Relaxed point defects in AgBaYSe3 (Cmcm)

Each is one defect in a periodic cell, named by the atoms that it adds and removes. Nearby atoms may have rearranged, and its site needn't be the most stable one. Unless it was free, the lattice is the bulk crystal's, which may come from another functional.

One Se vacancy (Ag8Ba8Se23Y8, charge +2), loosely relaxed in r2SCAN+rVV10:
47
Lattice="-6.3796 -7.0499 0 4.2531 0 10.6803 -10.6327 7.0499 0" pbc="T T T"
Y -16.941 0.011 0.005
Se -10.615 -1.934 0.489
Se -2.163 -1.883 0.511
Se -8.511 5.102 0.504
Se -8.561 1.031 2.614
Ba -6.398 3.513 2.638
Se -6.355 -5.928 2.685
Ag -14.892 -0.473 2.664
Ag -10.676 -0.549 2.681
Ag -2.055 -0.468 2.685
Se -4.228 1.029 2.656
Se -12.743 1.058 2.659
Ba -10.628 3.537 2.67
Ba -8.553 -3.573 2.837
Ba -4.169 -3.569 2.77
Ag -6.404 -0.264 2.899
Se -10.663 -1.988 4.842
Se -6.358 -2.004 4.75
Se -2.091 -1.934 4.836
Se -8.521 5.101 4.816
Y -12.767 -0.05 5.331
Y -8.555 -0.049 5.354
Y -4.214 -0.042 5.393
Y 0.025 -0.004 5.358
Se -4.244 -5.127 5.847
Se -10.617 1.888 5.805
Se -6.383 1.858 5.793
Se -2.132 1.905 5.885
Ba -2.082 -3.544 7.798
Ba -8.515 3.545 7.927
Ba -6.395 -3.529 8.001
Se -8.52 -1.104 8.004
Ag -6.381 0.44 7.96
Ag -2.142 0.443 8.045
Ag -10.622 0.495 8.013
Ag 2.167 0.505 8.029
Ba -4.269 3.526 7.964
Se -6.37 5.975 8.021
Se -4.245 -1.13 8.084
Se 0.017 -1.049 8.106
Se -6.475 1.992 10.094
Se -4.098 -4.961 10.155
Se -10.639 1.99 10.158
Se -2.124 1.787 10.26
Y -4.516 0.178 10.62
Y 0.297 0.247 10.639
Y -8.571 -0.003 10.671

One Se vacancy (Ag8Ba8Se23Y8, charge +1, atomic moments summing to 0.4 μB), relaxed in r2SCAN+rVV10:
47
Lattice="-6.3796 -7.0499 0 4.2531 0 10.6803 -10.6327 7.0499 0" pbc="T T T"
Y -16.973 0.016 0.024
Y -12.792 0.005 0.008
Y -4.094 0.176 0.009
Se -10.622 -1.914 0.52
Se -2.144 -1.882 0.533
Se -8.51 5.119 0.526
Ag -6.392 -0.673 2.311
Se -6.37 -5.934 2.7
Ba -8.558 -3.559 2.75
Ba -4.208 -3.527 2.726
Ag -14.895 -0.463 2.683
Ag -10.635 -0.469 2.688
Ag -2.113 -0.432 2.697
Se -8.456 1.031 2.667
Se -4.319 1.019 2.703
Se -12.754 1.08 2.676
Ba -10.615 3.511 2.683
Ba -6.385 3.522 2.677
Se -6.367 -1.902 4.703
Se -10.637 -1.951 4.835
Se -2.112 -1.934 4.838
Se -8.516 5.112 4.838
Y -12.753 -0.031 5.341
Y -8.491 -0.013 5.338
Y -4.253 -0.017 5.381
Y 0.002 -0.008 5.369
Se -10.61 1.908 5.829
Se -4.253 -5.135 5.861
Se -6.37 1.91 5.864
Se -2.132 1.916 5.873
Ba -2.1 -3.564 7.841
Ba -6.397 -3.52 7.977
Se -8.5 -1.084 8.014
Ag -6.347 0.449 8.014
Ag -10.621 0.487 8.018
Ag -2.134 0.458 8.04
Ag 2.124 0.484 8.044
Ba -8.51 3.53 7.983
Ba -4.253 3.537 7.982
Se -6.377 5.98 8.031
Se -4.229 -1.131 8.092
Se -0.008 -1.083 8.109
Se -4.168 -5.017 10.174
Se -2.114 1.911 10.194
Se -10.641 1.975 10.173
Se -6.413 1.968 10.153
Y -4.386 0.128 10.677

One Y vacancy (Ag8Ba8Se24Y7, charge -3), relaxed in r2SCAN+rVV10:
47
Lattice="-6.3796 -7.0499 0 4.2531 0 10.6803 -10.6327 7.0499 0" pbc="T T T"
Y -12.802 0.022 0.023
Y -8.501 -0.001 -0.001
Se -2.347 -2.016 0.539
Se -10.595 -1.898 0.534
Se -6.433 -1.927 0.541
Se -8.255 5.016 0.547
Ba -10.641 3.706 2.393
Ba -8.494 -3.581 2.604
Ag -14.907 -0.397 2.553
Ag -2.092 -0.438 2.578
Se -6.383 -5.93 2.68
Ba -4.256 -3.568 2.675
Ag -10.619 -0.442 2.684
Ag -6.431 -0.437 2.676
Se -12.712 1.127 2.709
Se -4.278 1.082 2.68
Se -8.524 1.16 2.68
Ba -6.349 3.559 2.694
Se -10.587 -1.94 4.818
Se -6.397 -1.926 4.814
Se -2.122 -1.923 4.784
Se -8.518 5.137 4.756
Y -4.222 -0.03 5.325
Y 0.009 0.018 5.255
Y -12.758 -0.019 5.422
Y -8.526 0.028 5.354
Se -4.231 -5.139 5.923
Se -10.626 1.921 5.894
Se -6.351 1.924 5.864
Se -2.161 1.938 5.862
Ba -6.401 -3.56 7.984
Se -4.224 -1.162 8
Se -8.471 -1.083 7.999
Se -0.035 -1.129 7.968
Ag -6.317 0.434 8.002
Ag -2.129 0.439 7.995
Ba -8.49 3.567 8.004
Se -6.365 5.928 7.998
Ag -10.657 0.438 8.101
Ag 2.16 0.394 8.124
Ba -4.257 3.58 8.076
Ba -2.108 -3.709 8.285
Se -4.493 -5.019 10.13
Se -6.317 1.924 10.137
Se -2.154 1.896 10.144
Se -10.4 2.014 10.141
Y 0.053 -0.025 10.655

One Y vacancy (Ag8Ba8Se24Y7, charge -2, atomic moments summing to 0.7 μB), relaxed in r2SCAN+rVV10:
47
Lattice="-6.3796 -7.0499 0 4.2531 0 10.6803 -10.6327 7.0499 0" pbc="T T T"
Y -12.749 -0.002 0.038
Se -2.373 -2.084 0.493
Se -10.583 -1.914 0.537
Se -6.423 -1.937 0.544
Se -8.264 5.038 0.538
Ba -10.612 3.684 2.419
Se -6.414 -5.997 2.638
Ba -8.5 -3.58 2.626
Ag -2.125 -0.492 2.552
Ag -14.892 -0.392 2.552
Ba -4.295 -3.598 2.725
Ag -10.613 -0.441 2.68
Ag -6.429 -0.445 2.679
Se -12.709 1.13 2.704
Se -4.271 1.062 2.674
Se -8.518 1.153 2.678
Ba -6.342 3.553 2.691
Se -10.594 -1.929 4.822
Se -6.406 -1.93 4.82
Se -2.128 -1.935 4.771
Se -8.5 5.144 4.759
Y -8.519 0.034 5.349
Y -4.229 -0.036 5.329
Y 0.009 0.008 5.264
Y -12.757 -0.01 5.415
Se -4.248 -5.146 5.919
Se -10.62 1.933 5.908
Se -6.342 1.928 5.859
Se -2.155 1.926 5.856
Ba -6.408 -3.556 7.986
Se -4.231 -1.155 8.001
Se -8.477 -1.064 8.004
Se -0.039 -1.132 7.974
Ag -6.32 0.444 8
Ag -2.134 0.438 7.998
Ba -8.455 3.597 7.953
Se -6.334 5.995 8.04
Ag 2.144 0.39 8.126
Ag -10.623 0.489 8.127
Ba -4.247 3.578 8.053
Ba -2.136 -3.685 8.259
Se -4.485 -5.039 10.141
Se -6.326 1.936 10.135
Se -2.165 1.912 10.141
Se -10.375 2.082 10.186
Y 0.001 -0.001 10.64
Y -4.248 -0.001 10.679

One interstitial Se atom (Ag8Ba8Se25Y8, charge -2), loosely relaxed in r2SCAN+rVV10:
49
Lattice="-6.3796 -7.0499 0 4.2531 0 10.6803 -10.6327 7.0499 0" pbc="T T T"
Y -6.41 -6.858 0.034
Y -12.818 0.093 0.042
Y -8.523 0.128 0.085
Se -10.679 -1.875 0.51
Se -6.38 -1.917 0.508
Se -2.016 -1.929 0.533
Se -8.53 2.779 0.469
Se -8.599 5.655 0.645
Ba -4.211 -3.487 2.616
Ba -8.562 -3.419 2.627
Ba -6.404 3.414 2.621
Se -6.446 -5.799 2.737
Ag -10.769 -0.536 2.71
Ag -6.272 -0.511 2.682
Ag -2.058 -0.473 2.677
Se -4.195 1.064 2.677
Se -12.694 1.215 2.743
Ba -10.525 3.536 2.693
Ag -14.888 -0.194 2.876
Se -8.51 0.786 2.928
Se -6.338 -2.028 4.839
Se -2.113 -1.943 4.83
Se -8.492 5.124 4.81
Se -10.713 -2.025 4.87
Y -12.738 -0.027 5.389
Y -4.253 -0.041 5.358
Y -0.01 0.017 5.355
Y -8.545 -0.185 5.479
Se -6.388 1.84 5.816
Se -2.147 1.924 5.838
Se -4.23 -5.135 5.872
Se -10.617 1.869 5.881
Ba -6.338 -3.529 7.949
Ag -6.491 0.232 7.876
Ag -2.096 0.368 7.915
Ba -8.53 3.514 7.863
Ba -2.128 -3.513 7.996
Se 0.054 -1.153 7.968
Ag 2.149 0.453 8.036
Se -8.628 -1.284 8.109
Se -4.245 -1.079 8.063
Ag -10.615 0.452 8.079
Ba -4.324 3.341 8.066
Se -6.368 5.948 8.056
Se -6.8 1.866 9.817
Se -1.646 1.819 9.97
Se -4.242 -5.032 10.13
Se -10.684 2.116 10.091
Y 0.092 -0.086 10.668

One interstitial Se atom (Ag8Ba8Se25Y8, charge -1, atomic moments summing to 0.7 μB), loosely relaxed in r2SCAN+rVV10:
49
Lattice="-6.3796 -7.0499 0 4.2531 0 10.6803 -10.6327 7.0499 0" pbc="T T T"
Y -4.124 -0.075 0.042
Se -8.498 2.519 0.005
Y -6.395 -6.916 0.052
Y -8.488 -0.149 0.1
Y -12.853 0.09 0.061
Se -6.322 -1.976 0.543
Se -10.695 -1.906 0.516
Se -2.032 -1.931 0.567
Se -8.571 5.487 0.679
Ba -6.456 3.436 2.519
Ba -10.51 3.498 2.569
Se -6.431 -5.843 2.749
Ba -8.547 -3.492 2.676
Ba -4.21 -3.509 2.686
Ag -10.723 -0.47 2.653
Ag -6.307 -0.509 2.682
Ag -2.08 -0.47 2.71
Se -4.22 1.065 2.726
Se -12.714 1.195 2.75
Ag -14.889 -0.232 2.852
Se -8.494 0.879 2.875
Se -10.71 -1.991 4.782
Se -2.105 -1.96 4.85
Se -8.51 5.1 4.801
Se -6.354 -1.997 4.855
Y -12.763 -0.031 5.385
Y -4.242 -0.045 5.365
Y -0.005 -0.014 5.369
Y -8.539 -0.133 5.457
Se -6.421 1.827 5.818
Se -4.237 -5.138 5.879
Se -10.644 1.867 5.866
Se -2.121 1.898 5.863
Ba -8.593 3.544 7.841
Ba -4.338 3.466 7.753
Ba -6.319 -3.501 7.934
Ba -2.134 -3.521 8.007
Se 0.004 -1.093 8.02
Ag -6.445 0.4 8.032
Se -8.57 -1.203 8.106
Se -4.234 -1.03 8.064
Ag -10.625 0.447 8.056
Ag -2.115 0.512 8.089
Ag 2.136 0.468 8.05
Se -6.392 5.951 8.061
Se -6.904 2.036 9.979
Se -10.707 2.043 10.125
Se -1.527 1.957 10.137
Se -4.197 -5.054 10.165

One interstitial Ag atom (Ag9Ba8Se24Y8, charge +1), relaxed in r2SCAN+rVV10:
49
Lattice="-6.3796 -7.0499 0 4.2531 0 10.6803 -10.6327 7.0499 0" pbc="T T T"
Y -6.419 -6.974 0.032
Y -8.525 0.002 0.019
Y -4.192 -0.04 0.027
Y -12.763 0.229 0.103
Se -6.392 -1.907 0.522
Se -10.591 -1.888 0.636
Se -2.095 -1.92 0.558
Se -8.588 5.207 0.641
Se -6.372 -5.948 2.705
Ba -8.494 -3.529 2.694
Ba -4.275 -3.486 2.688
Ag -6.402 -0.447 2.672
Ag -2.134 -0.443 2.709
Se -8.518 1.107 2.701
Se -4.265 1.097 2.681
Ag -14.844 -0.4 2.79
Ag -10.676 -0.399 2.752
Se -12.756 1.178 2.762
Ba -10.615 3.566 2.75
Ba -6.385 3.514 2.938
Se -6.401 -1.923 4.831
Se -2.131 -1.934 4.85
Se -10.628 -1.916 4.871
Se -8.498 5.134 4.905
Y -4.26 -0.03 5.339
Y -12.743 0.033 5.428
Y -8.521 0.001 5.362
Y 0.002 -0.006 5.362
Se -2.142 1.929 5.821
Se -4.231 -5.12 5.865
Se -10.608 1.938 5.921
Se -6.414 1.888 5.893
Ba -6.332 -3.58 7.823
Ba -4.32 3.484 7.825
Ag -2.142 0.421 7.924
Ba -2.121 -3.505 8.038
Se -4.281 -1.098 8.029
Se 0.012 -1.077 8.032
Ag 2.149 0.48 8.037
Ba -8.513 3.557 8.042
Se -8.508 -1.109 8.092
Ag -10.607 0.479 8.085
Ag -6.401 0.455 8.082
Se -6.36 5.975 8.074
Se -2.105 1.774 10.138
Se -4.275 -5.079 10.176
Se -10.645 2.005 10.204
Se -6.334 1.999 10.185
Ag -8.548 -2.767 10.274

One interstitial Ba atom (Ag8Ba9Se24Y8, charge +2), relaxed in r2SCAN+rVV10:
49
Lattice="-6.3796 -7.0499 0 4.2531 0 10.6803 -10.6327 7.0499 0" pbc="T T T"
Y -8.469 -0.223 0.008
Y -4.132 -0.157 0.128
Y -12.839 0.054 0.075
Y -0.05 0.069 0.158
Se -10.737 -2.008 0.458
Se -6.356 -2.025 0.57
Se -2.012 -2.013 0.638
Se -8.536 5.445 1.168
Ag -10.649 -0.164 2.259
Ba -8.521 -3.565 2.558
Se -8.463 1.138 2.609
Ba -4.281 -3.532 2.733
Ag -6.413 -0.508 2.707
Ba -6.351 3.496 2.718
Se -6.449 -5.931 2.817
Ag -2.117 -0.536 2.789
Se -4.246 1.009 2.775
Se -12.745 1.243 2.758
Ba -10.607 3.558 2.993
Ag -14.864 -0.131 3.23
Se -10.676 -1.644 4.335
Se -6.481 -2.024 4.839
Se -2.127 -2.016 4.945
Se -8.39 5.068 5.028
Y -8.552 -0.029 5.281
Y -4.29 -0.226 5.355
Y 0.028 -0.105 5.49
Y -12.758 0.101 5.464
Se -6.517 1.744 5.785
Se -2.05 1.765 5.834
Se -4.249 -5.151 6.015
Se -10.595 1.907 5.972
Ba -4.327 3.62 6.538
Se -8.596 -1.244 8.025
Se -4.284 -1.168 8.035
Ag -6.427 0.369 8.007
Ba -6.382 -3.628 8.063
Ba -2.122 -3.547 8.101
Se -0.017 -1.097 8.131
Ag 2.224 0.327 8.103
Ag -10.615 0.419 8.112
Ag -2.236 0.494 8.071
Ba -8.526 3.501 8.096
Se -6.264 5.804 8.142
Ba -4.147 3.637 9.694
Se -4.256 -5.175 10.213
Se -6.47 1.775 10.19
Se -10.662 1.93 10.229
Se -1.944 1.703 10.344

One interstitial Y atom (Ag8Ba8Se24Y9, charge +3), loosely relaxed in r2SCAN+rVV10:
49
Lattice="-6.3796 -7.0499 0 4.2531 0 10.6803 -10.6327 7.0499 0" pbc="T T T"
Y -6.5 -6.941 0.021
Y -8.488 -0.064 0.001
Y -4.15 -0.14 0.021
Y -12.755 0.524 0.156
Se -6.41 -1.957 0.495
Se -2.065 -1.971 0.548
Se -10.616 -1.857 0.722
Se -8.555 5.262 0.69
Ag -6.413 -0.483 2.624
Se -4.28 1.051 2.642
Se -6.371 -5.997 2.691
Ba -8.484 -3.599 2.686
Ba -4.294 -3.495 2.689
Ag -2.145 -0.485 2.694
Se -8.5 1.093 2.66
Ag -10.672 -0.336 2.819
Se -12.741 1.212 2.808
Ba -10.596 3.575 2.79
Ag -14.802 -0.365 2.861
Ba -6.374 3.444 3.164
Se -6.43 -1.95 4.786
Se -2.136 -1.981 4.833
Se -10.602 -1.932 4.866
Se -8.489 5.112 4.922
Y -4.266 -0.111 5.289
Y -0.011 -0.064 5.335
Y -8.528 -0.021 5.307
Y -12.718 0.007 5.469
Se -4.204 -5.181 5.818
Se -2.171 1.88 5.767
Se -6.443 1.791 5.917
Se -10.578 1.905 5.922
Ba -6.262 -3.673 7.575
Ba -4.399 3.403 7.648
Ag -2.183 0.302 7.8
Ba -2.132 -3.509 8.001
Se -4.325 -1.151 8.025
Se 0.011 -1.086 8.017
Ag 2.171 0.451 8.012
Ba -8.519 3.579 8.007
Se -8.526 -1.162 8.116
Ag -6.402 0.409 8.143
Ag -10.612 0.489 8.096
Se -6.327 5.954 8.105
Se -2.091 1.671 10.024
Se -4.332 -5.092 10.14
Se -10.693 2.04 10.188
Se -6.255 2.025 10.167
Y -8.531 -2.778 10.253

One interstitial Y atom (Ag8Ba8Se24Y9, charge +2, atomic moments summing to 0.6 μB), relaxed in r2SCAN+rVV10:
49
Lattice="-6.3796 -7.0499 0 4.2531 0 10.6803 -10.6327 7.0499 0" pbc="T T T"
Y -6.48 -6.931 0.012
Y -4.161 -0.138 0.017
Y -8.491 -0.042 0.014
Y -12.732 0.433 0.062
Se -6.404 -1.966 0.509
Se -2.072 -1.962 0.544
Se -10.577 -1.856 0.699
Se -8.64 5.261 0.674
Ag -6.396 -0.483 2.634
Se -4.279 1.064 2.645
Se -6.383 -5.982 2.692
Ba -8.489 -3.578 2.685
Ba -4.281 -3.516 2.675
Ag -2.15 -0.476 2.691
Se -8.481 1.094 2.693
Ag -14.816 -0.372 2.843
Ag -10.657 -0.338 2.808
Se -12.744 1.185 2.762
Ba -10.606 3.553 2.77
Ba -6.356 3.455 3.222
Se -6.428 -1.956 4.792
Se -2.144 -1.98 4.824
Se -10.592 -1.914 4.87
Se -8.496 5.117 4.919
Y -4.279 -0.102 5.3
Y -0.009 -0.064 5.328
Y -12.721 0.026 5.437
Y -8.516 -0.02 5.385
Se -4.221 -5.176 5.815
Se -2.169 1.87 5.761
Se -6.423 1.81 5.92
Se -10.591 1.921 5.919
Ba -6.312 -3.655 7.614
Ba -4.363 3.452 7.644
Ag -2.19 0.256 7.769
Ba -2.147 -3.513 8.01
Se -4.345 -1.161 8.023
Se 0.019 -1.111 8.008
Ag 2.156 0.453 8.009
Ba -8.496 3.571 8.02
Ag -6.407 0.448 8.144
Ag -10.59 0.499 8.094
Se -6.333 5.976 8.081
Se -8.513 -1.152 8.159
Se -2.075 1.632 9.977
Se -4.34 -5.09 10.136
Se -10.688 2.049 10.187
Se -6.227 2.051 10.174
Y -8.562 -2.846 10.363

Se in place of one Ag atom (Ag7Ba8Se25Y8, charge +3), relaxed in r2SCAN+rVV10:
48
Lattice="-6.3796 -7.0499 0 4.2531 0 10.6803 -10.6327 7.0499 0" pbc="T T T"
Se -10.662 -1.958 0.493
Se -2.097 -1.948 0.486
Se -8.5 5.111 0.518
Se -6.373 -1.808 0.806
Se -6.364 -5.92 2.676
Ba -8.583 -3.563 2.666
Ba -4.136 -3.604 2.669
Ag -10.762 -0.604 2.69
Ag -1.968 -0.538 2.651
Ag -14.884 -0.441 2.662
Se -6.401 -0.249 2.69
Se -4.121 0.946 2.685
Se -8.677 0.963 2.654
Se -12.724 1.072 2.655
Ba -6.421 3.541 2.667
Ba -10.633 3.579 2.659
Se -6.378 -1.843 4.548
Se -2.112 -1.921 4.841
Se -8.521 5.111 4.805
Se -10.667 -1.999 4.854
Y -12.804 -0.02 5.334
Y 0.04 0.018 5.337
Y -8.674 0.007 5.44
Y -4.073 0.068 5.46
Se -6.386 1.825 5.727
Se -10.65 1.924 5.82
Se -4.29 -5.073 5.855
Se -2.069 1.99 5.919
Ba -2.105 -3.581 7.841
Ag -6.362 0.459 7.925
Se -8.489 -1.118 7.997
Se -4.249 -1.149 8.01
Se -0.012 -1.085 8.028
Ag -10.606 0.476 8.011
Ag 2.122 0.492 8.006
Ba -8.498 3.54 7.956
Ba -4.282 3.549 8.02
Se -6.382 5.999 8.004
Ag -2.146 0.473 8.08
Ba -6.397 -3.586 8.2
Se -6.415 1.934 10.1
Se -10.642 1.985 10.137
Se -4.175 -5.071 10.185
Se -2.13 1.825 10.292
Y -4.434 0.043 10.567
Y 0.194 0.026 10.589
Y -12.698 0.009 10.675
Y -8.557 0.02 10.666

Se in place of one Ag atom (Ag7Ba8Se25Y8, charge +1), relaxed in r2SCAN+rVV10:
48
Lattice="-6.3796 -7.0499 0 4.2531 0 10.6803 -10.6327 7.0499 0" pbc="T T T"
Y -4.15 0.109 0.031
Se -10.633 -1.904 0.502
Se -2.102 -1.888 0.494
Se -8.488 5.132 0.483
Se -6.355 -1.825 0.742
Ba -4.152 -3.545 2.642
Se -12.743 1.099 2.648
Se -8.601 1.207 2.593
Ba -6.356 3.523 2.632
Ba -10.642 3.614 2.63
Se -6.324 -5.959 2.677
Ba -8.548 -3.666 2.691
Ag -14.851 -0.472 2.651
Ag -10.649 -0.454 2.663
Ag -2.107 -0.427 2.659
Se -4.248 1.061 2.667
Se -6.937 -0.868 2.986
Se -10.638 -1.948 4.8
Se -2.065 -1.92 4.814
Se -8.502 5.105 4.808
Se -6.094 -2.133 4.91
Y -12.79 -0.029 5.317
Y -4.161 0.045 5.319
Y -8.64 0.031 5.36
Y 0.024 -0.002 5.354
Se -10.64 1.93 5.818
Se -6.398 1.863 5.775
Se -4.251 -5.121 5.868
Se -2.083 1.947 5.882
Ba -2.12 -3.554 7.869
Ag -6.354 0.451 7.948
Se -8.499 -1.099 7.962
Se -4.233 -1.115 8.018
Ag -10.606 0.474 7.993
Ag -2.13 0.46 8.029
Ag 2.11 0.456 8.028
Ba -8.493 3.544 7.961
Ba -4.264 3.529 7.957
Se -6.369 5.982 7.997
Ba -6.38 -3.554 8.129
Se -0.016 -1.096 8.082
Se -10.629 1.983 10.117
Se -6.401 1.956 10.093
Se -4.175 -5.064 10.154
Se -2.14 1.93 10.171
Y -4.348 0.077 10.62
Y -12.714 0.021 10.674
Y -8.519 0.021 10.658

Se in place of one Ag atom (Ag7Ba8Se25Y8, charge +2, atomic moments summing to 0.7 μB), relaxed in r2SCAN+rVV10:
48
Lattice="-6.3796 -7.0499 0 4.2531 0 10.6803 -10.6327 7.0499 0" pbc="T T T"
Se -10.623 -1.924 0.51
Se -2.103 -1.908 0.503
Se -8.488 5.128 0.513
Se -6.33 -1.922 0.621
Se -8.564 1.136 2.631
Se -6.364 -5.957 2.677
Ba -8.573 -3.629 2.675
Ba -4.147 -3.598 2.657
Se -6.739 -0.714 2.742
Ag -10.63 -0.496 2.678
Ag -14.856 -0.444 2.668
Ag -2.136 -0.442 2.657
Se -4.288 1.034 2.668
Se -12.704 1.083 2.666
Ba -10.638 3.621 2.658
Ba -6.378 3.569 2.661
Se -6.283 -2.009 4.785
Se -10.618 -1.947 4.826
Se -2.11 -1.911 4.819
Se -8.505 5.12 4.819
Y -12.778 -0.018 5.335
Y 0.024 0.006 5.346
Y -8.614 0.037 5.435
Y -4.145 0.07 5.374
Se -10.626 1.934 5.833
Se -6.389 1.877 5.795
Se -4.268 -5.098 5.864
Se -2.091 1.964 5.883
Ba -2.109 -3.567 7.865
Se -8.487 -1.106 8.002
Se -4.253 -1.132 7.987
Se -0.016 -1.092 8.045
Ag -10.598 0.478 8.011
Ag -6.363 0.466 7.969
Ag -2.141 0.458 8.024
Ag 2.121 0.46 8.01
Ba -4.263 3.543 7.993
Ba -8.492 3.552 7.992
Se -6.365 5.99 8.005
Ba -6.391 -3.571 8.152
Se -6.389 1.948 10.128
Se -10.623 1.972 10.144
Se -4.195 -5.086 10.162
Se -2.141 1.884 10.197
Y -4.367 0.056 10.568
Y 0.115 0.058 10.648
Y -12.709 0.012 10.677
Y -8.524 0.019 10.678

Se in place of one Ba atom (Ag8Ba7Se25Y8, charge +2), relaxed in r2SCAN+rVV10:
48
Lattice="-6.3796 -7.0499 0 4.2531 0 10.6803 -10.6327 7.0499 0" pbc="T T T"
Y -12.802 -0.026 0.061
Se -10.466 -1.726 0.43
Se -6.368 -1.881 0.457
Se -2.167 -1.891 0.48
Se -8.522 5.165 0.49
Ba -8.603 -3.56 2.503
Ba -10.651 3.606 2.504
Se -6.338 -6.065 2.632
Ba -4.292 -3.533 2.597
Ag -10.686 -0.513 2.645
Ag -6.469 -0.459 2.623
Ag -2.231 -0.4 2.619
Se -4.365 1.13 2.637
Se -12.737 1.102 2.672
Ag -14.813 -0.597 2.763
Se -8.417 1.278 2.824
Se -6.825 3.075 3.861
Se -2.077 -1.949 4.744
Se -10.654 -1.979 4.765
Se -6.392 -1.939 4.776
Se -8.246 4.789 4.785
Y -4.187 -0.091 5.196
Y -12.632 0.061 5.328
Y -0.187 0.173 5.318
Y -8.594 -0.184 5.379
Se -4.253 -5.19 5.751
Se -10.556 1.925 5.844
Se -2.201 1.996 5.778
Se -6.426 1.867 5.937
Ba -6.321 -3.498 7.943
Ba -2.123 -3.533 7.95
Se -0.01 -1.08 7.886
Se -4.172 -1.008 7.908
Ag 2.141 0.43 7.923
Se -6.372 5.945 7.942
Se -8.513 -1.081 8.024
Ag -10.65 0.486 8.01
Ag -2.06 0.587 7.978
Ba -4.221 3.562 8.098
Ba -8.544 3.534 8.185
Ag -6.35 0.25 8.289
Se -4.235 -5.105 10.07
Se -6.337 2.007 10.13
Se -2.042 2.032 10.121
Se -10.64 1.938 10.164
Y -12.76 -0.001 10.618
Y -4.084 0.102 10.578
Y 0.004 0.059 10.613

Se in place of one Ba atom (Ag8Ba7Se25Y8, charge -2), loosely relaxed in r2SCAN+rVV10:
48
Lattice="-6.3796 -7.0499 0 4.2531 0 10.6803 -10.6327 7.0499 0" pbc="T T T"
Y -6.338 -6.982 0.015
Y -4.199 0.079 0.022
Se -10.654 -1.922 0.374
Se -8.526 5.219 0.436
Se -6.336 -1.875 0.52
Se -2.075 -1.884 0.506
Se -9.263 0.318 2.489
Ag -6.189 -0.375 2.643
Se -12.727 1.096 2.646
Se -4.122 1.196 2.647
Se -6.328 -5.864 2.663
Ba -4.177 -3.482 2.669
Ba -8.592 -3.327 2.69
Ag -11.69 -1.422 2.677
Ag -14.803 -0.508 2.655
Ag -2.054 -0.404 2.652
Ba -10.406 3.477 2.658
Se -7.62 1.964 3.132
Se -2.066 -1.884 4.8
Se -6.337 -1.835 4.788
Se -8.509 5.232 4.89
Se -10.61 -1.86 4.972
Y -8.42 0.194 5.211
Y -12.732 0.026 5.335
Y -4.187 0.104 5.285
Y 0.045 0.052 5.316
Se -10.609 2.026 5.836
Se -4.222 -5.031 5.854
Se -2.067 2.008 5.855
Se -6.194 2.018 6.032
Se -4.184 -1.14 7.941
Se -8.462 -1.005 7.927
Ba -6.385 -3.49 8.006
Ba -2.062 -3.507 7.978
Se 0.043 -1.055 8.017
Ag -10.581 0.53 7.978
Ag -2.097 0.491 7.974
Ag 2.138 0.535 8.004
Ba -8.436 3.569 7.985
Se -6.358 6.051 8.02
Ag -6.273 0.446 8.057
Ba -4.196 3.607 8.054
Se -4.209 -5.034 10.143
Se -2.107 1.931 10.128
Se -10.585 2.012 10.131
Se -6.339 1.985 10.152
Y -4.193 -0.002 10.532
Y -8.483 0.014 10.628

Se in place of one Ba atom (Ag8Ba7Se25Y8, charge -4), loosely relaxed in r2SCAN+rVV10:
48
Lattice="-6.3796 -7.0499 0 4.2531 0 10.6803 -10.6327 7.0499 0" pbc="T T T"
Y -4.295 0.022 0.021
Y -8.454 0.05 0.013
Se -10.271 -1.978 0.298
Se -8.828 5.111 0.252
Y -12.703 -0.395 0.387
Se -6.35 -1.956 0.512
Se -2.17 -1.918 0.498
Se -6.399 -5.992 2.631
Ag -2.229 -0.414 2.641
Ba -8.644 -3.535 2.681
Ba -4.277 -3.503 2.653
Ag -14.955 -0.569 2.657
Ag -10.515 -0.598 2.689
Ag -6.38 -0.535 2.686
Se -8.455 1.02 2.719
Se -4.347 1.125 2.669
Se -12.719 1.381 2.666
Ba -10.392 3.521 2.656
Se -6.391 4.929 2.669
Se -2.163 -1.931 4.78
Se -6.338 -1.961 4.863
Y -12.753 -0.411 4.947
Se -10.293 -1.983 5.083
Se -8.838 5.07 5.079
Y -4.263 0.026 5.327
Y -8.455 0.016 5.431
Y -0.043 -0.006 5.356
Se -4.267 -5.188 5.788
Se -10.643 1.823 5.843
Se -6.347 1.944 5.921
Se -2.142 1.937 5.853
Se -6.446 5.948 7.831
Ba -2.121 -3.658 7.856
Ba -6.355 -3.51 7.977
Se -4.163 -1.123 7.955
Ag -10.625 0.374 8.018
Ag -6.287 0.437 8.026
Ag 2.041 0.412 7.959
Ag -2.109 0.509 8.026
Ba -4.274 3.547 8.038
Se -0.071 -1.144 8.071
Ba -8.531 3.44 8.085
Se -8.449 -1.094 8.191
Se -4.282 -5.123 10.084
Se -2.082 1.981 10.146
Se -6.396 1.832 10.226
Se -10.674 1.883 10.154
Y -6.429 7.049 10.552
